Relaxed crystal structures

Pd5Pt4 (I4/mmm), relaxed in r2SCAN:
{"group": "I4/mmm", "cell": {"a": 9.976, "c": 2.753}, "sites": [["Pd", "2a", 0, 0, 0], ["Pd", "8h", 0.3341, 0.3341, 0], ["Pt", "8i", 0.3317, 0, 0]]}

Zn5Al4 (I4/mmm), relaxed in r2SCAN:
{"group": "I4/mmm", "cell": {"a": 8.326, "c": 3.94}, "sites": [["Zn", "2a", 0, 0, 0], ["Zn", "8h", 0.3346, 0.3346, 0], ["Al", "8i", 0.328, 0, 0]]}

Li5Ag4 (I4/mmm), relaxed in r2SCAN:
{"group": "I4/mmm", "cell": {"a": 8.518, "c": 4.061}, "sites": [["Li", "2a", 0, 0, 0], ["Li", "8i", 0.3194, 0, 0], ["Ag", "8h", 0.3322, 0.3322, 0]]}

Mo4Cr5 (I4/mmm), relaxed in r2SCAN:
{"group": "I4/mmm", "cell": {"a": 9.122, "c": 3.061}, "sites": [["Mo", "8i", 0.3299, 0, 0], ["Cr", "2a", 0, 0, 0], ["Cr", "8h", 0.3351, 0.3351, 0]]}

Mo4Cr5 (I4/mmm), no spin, relaxed in r2SCAN:
{"group": "I4/mmm", "cell": {"a": 8.951, "c": 3.002}, "sites": [["Mo", "8i", 0.3233, 0, 0], ["Cr", "2a", 0, 0, 0], ["Cr", "8h", 0.3368, 0.3368, 0]]}
